Relaxed point defects in Sc4HfN4 (R-3m)

Each is one defect in a periodic cell, named by the atoms that it adds and removes. Nearby atoms may have rearranged, and its site needn't be the most stable one. Unless it was free, the lattice is the bulk crystal's, which may come from another functional.

One interstitial N atom (Hf9N37Sc36), relaxed in r2SCAN with the lattice free:
82
Lattice="4.7946 8.3057 -0.0013 4.7946 -8.3057 0.0013 0 7.3849 -13.103" pbc="T T T"
N 4.8 2.772 -11.854
N 3.201 5.54 -11.856
N 6.397 5.541 -11.855
N 1.603 8.308 -11.856
N 4.799 8.308 -11.856
N 7.996 8.308 -11.856
N 3.201 11.077 -11.859
N 6.398 11.078 -11.855
N 4.8 13.847 -11.857
Sc 4.788 0.923 -10.5
Sc 3.201 3.693 -10.509
Sc 6.395 3.706 -10.5
Sc 1.594 6.456 -10.502
Sc 4.809 6.456 -10.502
Sc 7.996 6.464 -10.503
Sc 3.201 9.233 -10.524
Sc 6.409 9.228 -10.501
Sc 4.802 12.011 -10.501
N 4.807 -0.916 -9.19
N 3.201 1.855 -9.183
N 6.397 1.85 -9.186
N 1.607 4.616 -9.183
N 4.795 4.616 -9.183
N 7.996 4.61 -9.192
N 3.201 7.384 -9.187
N 6.391 7.39 -9.191
N 4.801 10.156 -9.188
Sc 4.739 -2.73 -7.966
Sc 3.201 -0.066 -7.965
Sc 6.402 0.007 -8.035
Sc 1.612 2.776 -8.025
Sc 4.791 2.776 -8.025
Sc 7.996 2.768 -8.034
Sc 3.201 5.533 -8.028
Sc 6.458 5.576 -7.967
Sc 4.795 8.312 -8.037
N 3.201 -1.844 -6.567
Sc 4.739 -0.958 -5.169
Sc 7.996 4.685 -5.17
Sc 6.458 7.348 -5.17
Sc 6.406 1.842 -5.111
Sc 3.201 1.85 -5.101
Sc 1.608 4.612 -5.1
Sc 4.795 4.612 -5.1
Sc 3.201 7.391 -5.109
Sc 4.791 10.148 -5.112
N 6.402 0.003 -3.953
N 7.996 2.763 -3.953
N 4.795 8.308 -3.954
N 4.807 -2.772 -3.944
N 3.201 0.008 -3.944
N 1.602 2.768 -3.949
N 4.801 2.768 -3.949
N 3.201 5.54 -3.949
N 6.391 5.534 -3.946
Sc 4.788 -4.61 -2.634
Sc 3.201 -1.846 -2.632
Sc 6.389 -1.838 -2.633
Sc 1.601 0.913 -2.636
Sc 4.802 0.913 -2.636
Sc 7.996 0.925 -2.626
Sc 3.201 3.691 -2.613
Sc 6.409 3.696 -2.635
Sc 4.809 6.468 -2.635
N 4.8 -6.46 -1.28
N 3.201 -3.689 -1.279
N 6.398 -3.69 -1.28
N 1.603 -0.923 -1.28
N 4.8 -0.923 -1.28
N 7.996 -0.922 -1.28
N 3.201 1.846 -1.278
N 6.398 1.846 -1.282
N 4.799 4.616 -1.281
Hf 3.201 -5.536 -0.016
Hf 4.8 -2.769 -0.02
Hf 0.005 0.002 -0.013
Hf 3.201 0 -0.021
Hf 6.398 0.002 -0.013
Hf 1.599 2.77 -0.017
Hf 4.803 2.77 -0.017
Hf 3.201 5.539 -0.013
Hf 6.398 5.537 -0.021
